Relaxed crystal structures

Nb2O5 (C2), relaxed in r2SCAN:
{"group": "C2", "cell": {"a": 22.461, "b": 3.817, "c": 15.884, "beta": 134.99}, "sites": [["Nb", "2a", 0, 0.024, 0], ["Nb", "2b", 0, 0.7386, 0.5], ["Nb", "4c", 0.1033, -0.0179, -0.1149], ["Nb", "4c", 0.2184, -0.0041, 0.3217], ["Nb", "4c", 0.3215, -0.024, 0.2029], ["Nb", "4c", 0.1186, 0.0017, 0.44], ["O", "2a", 0, 0.4987, 0], ["O", "4c", 0.0506, -0.0121, -0.065], ["O", "4c", 0.1158, -0.0031, 0.1665], ["O", "4c", 0.2146, -0.0145, 0.0374], ["O", "4c", 0.1773, -0.008, 0.3919], ["O", "4c", 0.2787, -0.0145, 0.2652], ["O", "4c", 0.0135, -0.0081, 0.2922], ["O", "4c", 0.4413, -0.0202, 0.3629], ["O", "4c", 0.0783, -0.0019, 0.5196], ["O", "4c", 0.1114, 0.4838, -0.139], ["O", "4c", 0.2505, 0.4942, 0.3619], ["O", "4c", 0.3394, 0.4814, 0.1901], ["O", "4c", 0.1492, 0.4965, 0.4887]]}

Nb2O5 (C2), relaxed in HSE06:
{"group": "C2", "cell": {"a": 22.409, "b": 3.801, "c": 15.847, "beta": 134.99}, "sites": [["Nb", "2a", 0, 0.024, 0], ["Nb", "2b", 0, 0.7353, 0.5], ["Nb", "4c", 0.1033, -0.0196, -0.1145], ["Nb", "4c", 0.2179, -0.0092, 0.3212], ["Nb", "4c", 0.3209, -0.0257, 0.2021], ["Nb", "4c", 0.1188, -0.0033, 0.4397], ["O", "2a", 0, 0.4941, 0], ["O", "4c", 0.0508, -0.0143, -0.0649], ["O", "4c", 0.1158, -0.0079, 0.1665], ["O", "4c", 0.2137, -0.0167, 0.0367], ["O", "4c", 0.1771, -0.0125, 0.3908], ["O", "4c", 0.2777, -0.0179, 0.2629], ["O", "4c", 0.0148, -0.0112, 0.2925], ["O", "4c", 0.4398, -0.0211, 0.3627], ["O", "4c", 0.0769, -0.0077, 0.5167], ["O", "4c", 0.1108, 0.4817, -0.1395], ["O", "4c", 0.2504, 0.4895, 0.3612], ["O", "4c", 0.339, 0.4797, 0.1891], ["O", "4c", 0.1498, 0.4915, 0.4888]]}

SmNb17O44 (I-4), relaxed in r2SCAN:
{"group": "I-4", "cell": {"a": 21.175, "c": 3.825}, "sites": [["Sm", "2b", 0, 0, 0.5], ["Nb", "2c", 0, 0.5, 0.25], ["Nb", "8g", 0.031, 0.1314, 0.0016], ["Nb", "8g", 0.1904, 0.2194, -0.0022], ["Nb", "8g", 0.2844, 0.0636, -0.0072], ["Nb", "8g", 0.0989, 0.374, -0.0122], ["O", "8g", 0.0371, 0.1174, 0.5007], ["O", "8g", 0.2141, 0.2288, 0.4968], ["O", "8g", 0.3065, 0.0672, 0.4941], ["O", "8g", 0.1221, 0.3903, 0.492], ["O", "8g", 0.0752, 0.0399, 0.0007], ["O", "8g", 0.2439, 0.1392, -0.0045], ["O", "8g", 0.1178, 0.1725, -0.0012], ["O", "8g", 0.2097, 0.0129, -0.0047], ["O", "8g", 0.1516, 0.3, -0.0042], ["O", "8g", 0.3349, -0.0243, 0.0022], ["O", "8g", 0.0623, 0.4615, -0.0095]]}

Nb2O5 (Cm), no spin, relaxed in r2SCAN:
{"group": "Cm", "cell": {"a": 20.907, "b": 3.796, "c": 11.918, "beta": 119.55}, "sites": [["Nb", "2a", 0, 0, 0], ["Nb", "2a", 0.1832, 0, -0.0146], ["Nb", "2a", -0.1707, 0, 0.0379], ["Nb", "2a", 0.1116, 0, 0.369], ["Nb", "2a", -0.1039, 0, -0.3729], ["Nb", "2a", 0.293, 0, 0.3609], ["Nb", "2a", -0.2806, 0, -0.3555], ["Nb", "2a", 0.0754, 0, -0.384], ["O", "2a", 0.0068, 0.5, -0.0095], ["O", "2a", 0.2138, 0.5, 0.0035], ["O", "2a", -0.2044, 0.5, 0.0044], ["O", "2a", 0.1374, 0.5, 0.4181], ["O", "2a", -0.118, 0.5, -0.4267], ["O", "2a", 0.327, 0.5, 0.4068], ["O", "2a", -0.3137, 0.5, -0.3984], ["O", "2a", 0.1053, 0.5, -0.3784], ["O", "2a", 0.1032, 0, 0.0047], ["O", "2a", -0.0888, 0, 0.0023], ["O", "2a", 0.0569, 0, 0.1947], ["O", "2a", -0.0499, 0, -0.2001], ["O", "2a", 0.2517, 0, 0.1901], ["O", "2a", -0.2381, 0, -0.1886], ["O", "2a", 0.2152, 0, 0.385], ["O", "2a", -0.1991, 0, -0.381], ["O", "2a", 0.1353, 0, -0.1978], ["O", "2a", -0.1239, 0, 0.2031], ["O", "2a", -0.0152, 0, -0.3997], ["O", "2a", 0.0449, 0, 0.4305]]}

Nb2O5 (P1), relaxed in r2SCAN:
{"group": "P1", "cell": {"a": 10.62, "b": 3.799, "c": 11.915, "alpha": 89.98, "beta": 119.03, "gamma": 79.72}, "sites": [["Nb", "1a", 0, 0.027, 0], ["Nb", "1a", 0.3665, -0.176, -0.0145], ["Nb", "1a", -0.3415, 0.1784, 0.0379], ["Nb", "1a", 0.2232, -0.1047, 0.369], ["Nb", "1a", -0.2079, 0.1106, -0.3728], ["Nb", "1a", 0.586, -0.2861, 0.3611], ["Nb", "1a", -0.5616, 0.2877, -0.3555], ["Nb", "1a", 0.1506, -0.0687, -0.384], ["O", "1a", 0.0136, 0.5048, -0.0093], ["O", "1a", 0.4274, 0.2937, 0.0035], ["O", "1a", -0.4088, 0.7121, 0.0045], ["O", "1a", 0.2745, 0.3697, 0.4181], ["O", "1a", -0.236, 0.6247, -0.4265], ["O", "1a", 0.6539, 0.1799, 0.4069], ["O", "1a", -0.6275, 0.8206, -0.3983], ["O", "1a", 0.2104, 0.4016, -0.3784], ["O", "1a", 0.2061, -0.0943, 0.0046], ["O", "1a", -0.1777, 0.0999, 0.0023], ["O", "1a", 0.1139, -0.0484, 0.1947], ["O", "1a", -0.0997, 0.0581, -0.1999], ["O", "1a", 0.5034, -0.2447, 0.1902], ["O", "1a", -0.4764, 0.2453, -0.1886], ["O", "1a", 0.4305, -0.2083, 0.3853], ["O", "1a", -0.3984, 0.2058, -0.381], ["O", "1a", 0.2706, -0.1284, -0.1978], ["O", "1a", -0.2478, 0.1314, 0.2032], ["O", "1a", -0.0305, 0.0219, -0.3997], ["O", "1a", 0.0896, -0.038, 0.4305]]}

Nb2O5 (P21), no spin, relaxed in r2SCAN:
{"group": "P2_1", "cell": {"a": 20.974, "b": 3.8, "c": 11.932, "beta": 119.75}, "sites": [["Nb", "2a", 0.2433, 0.027, -0.0009], ["Nb", "2a", 0.4266, 0.008, -0.0163], ["Nb", "2a", 0.0724, 0.0094, 0.0343], ["Nb", "2a", 0.3564, 0.007, 0.3681], ["Nb", "2a", 0.1432, 0.007, -0.3731], ["Nb", "2a", 0.5365, 0.0071, 0.3582], ["Nb", "2a", -0.0352, 0.0074, -0.3614], ["Nb", "2a", 0.3203, 0.0071, -0.3856], ["O", "2a", 0.2518, 0.5121, -0.0069], ["O", "2a", 0.457, 0.5078, -0.0011], ["O", "2a", 0.0393, 0.5095, -0.0015], ["O", "2a", 0.3822, 0.5071, 0.4201], ["O", "2a", 0.1274, 0.5072, -0.4257], ["O", "2a", 0.57, 0.5071, 0.3983], ["O", "2a", -0.0692, 0.5073, -0.4084], ["O", "2a", 0.3485, 0.5072, -0.3805], ["O", "2a", 0.3462, 0.0095, -0.0003], ["O", "2a", 0.1532, 0.0128, -0.0057], ["O", "2a", 0.3006, 0.0086, 0.1935], ["O", "2a", 0.1959, 0.0084, -0.2003], ["O", "2a", 0.4937, 0.0073, 0.1868], ["O", "2a", -0.0001, 0.0082, -0.196], ["O", "2a", 0.4582, 0.0071, 0.3833], ["O", "2a", 0.0472, 0.0071, -0.3784], ["O", "2a", 0.3805, 0.0073, -0.2001], ["O", "2a", 0.1224, 0.0092, 0.1991], ["O", "2a", 0.2291, 0.007, -0.4017], ["O", "2a", 0.2896, 0.0072, 0.4292]]}

Nb2O5 (C2), no spin, relaxed in r2SCAN:
{"group": "C2", "cell": {"a": 20.774, "b": 3.812, "c": 23.863, "beta": 119.27}, "sites": [["Nb", "2a", 0, 0.027, 0], ["Nb", "4c", -0.1745, -0.005, 0.0197], ["Nb", "4c", 0.1118, 0.0004, 0.1849], ["Nb", "4c", -0.2908, -0.0022, -0.1801], ["Nb", "2b", 0, -0.0356, 0.5], ["Nb", "4c", 0.1776, 0.0003, 0.489], ["Nb", "4c", -0.1085, -0.0024, 0.3148], ["Nb", "4c", 0.2865, -0.0002, 0.6771], ["Nb", "4c", 0.0684, -0.0005, 0.304], ["O", "2a", 0, 0.5049, 0], ["O", "4c", -0.209, 0.4953, 0.0011], ["O", "4c", 0.1344, 0.4997, 0.2132], ["O", "4c", -0.3258, 0.4979, -0.2073], ["O", "4c", -0.0925, -0.0027, 0.0026], ["O", "4c", 0.0569, 0.0033, 0.1005], ["O", "4c", -0.2473, -0.0035, -0.0977], ["O", "4c", -0.2131, -0.0012, -0.196], ["O", "4c", -0.13, -0.0053, 0.1025], ["O", "4c", 0.0409, -0.0004, 0.2166], ["O", "2b", 0, 0.4891, 0.5], ["O", "4c", 0.2083, 0.5, 0.4993], ["O", "4c", -0.1203, 0.498, 0.2923], ["O", "4c", 0.3175, 0.4998, 0.6957], ["O", "4c", 0.1002, 0.4997, 0.3126], ["O", "4c", 0.095, -0.0029, 0.4988], ["O", "4c", -0.0549, -0.006, 0.4025], ["O", "4c", 0.2424, 0, 0.592], ["O", "4c", 0.205, -0.0008, 0.6888], ["O", "4c", 0.1329, 0, 0.4014], ["O", "4c", -0.0198, -0.0008, 0.302]]}

Nb2O5 (Imm2), no spin, relaxed in r2SCAN:
{"group": "Imm2", "cell": {"a": 3.781, "b": 15.191, "c": 14.466}, "sites": [["Nb", "2a", 0, 0, 0.0095], ["Nb", "4d", 0, 0.1728, 0.1993], ["Nb", "4d", 0, 0.1759, -0.1901], ["Nb", "4d", 0, 0.3567, -0.0078], ["Nb", "2a", 0, 0, -0.3813], ["O", "2b", 0, 0.5, 0.49], ["O", "4d", 0, 0.286, 0.7056], ["O", "4d", 0, 0.2988, 0.2858], ["O", "4d", 0, 0.0979, 0.5018], ["O", "2b", 0, 0.5, 0.0719], ["O", "4d", 0, 0.0941, 0.0958], ["O", "4d", 0, 0.0926, -0.1043], ["O", "4d", 0, 0.1037, 0.2932], ["O", "4d", 0, 0.2893, 0.0881], ["O", "4d", 0, 0.2762, -0.1005], ["O", "4d", 0, 0.0906, -0.2999]]}

Nb2O5 (Fmm2), relaxed in r2SCAN:
{"group": "Fmm2", "cell": {"a": 20.88, "b": 45.032, "c": 3.817}, "sites": [["Nb", "8c", 0, 0.0423, 0.03], ["Nb", "8c", 0, 0.1282, 0.003], ["Nb", "8c", 0, 0.2179, -0.0109], ["Nb", "16e", 0.1829, 0.0423, -0.0105], ["Nb", "16e", 0.1832, 0.128, -0.0135], ["Nb", "16e", 0.1828, 0.2171, -0.0127], ["O", "8c", 0, 0.0457, 0.5038], ["O", "8c", 0, 0.1353, 0.4914], ["O", "8c", 0, 0.2295, 0.4887], ["O", "16e", 0.2081, 0.0443, 0.4888], ["O", "16e", 0.2087, 0.1334, 0.4867], ["O", "16e", 0.2057, 0.2276, 0.4873], ["O", "4a", 0, 0, 0.002], ["O", "8c", 0, 0.0883, -0.0025], ["O", "8c", 0, 0.1794, -0.0094], ["O", "8d", 0.19, 0, -0.0125], ["O", "16e", 0.1882, 0.0879, -0.013], ["O", "16e", 0.1914, 0.1786, -0.013], ["O", "16e", 0.0964, 0.0438, -0.005], ["O", "16e", 0.0971, 0.1339, -0.0125], ["O", "16e", 0.0973, 0.2234, -0.0122]]}
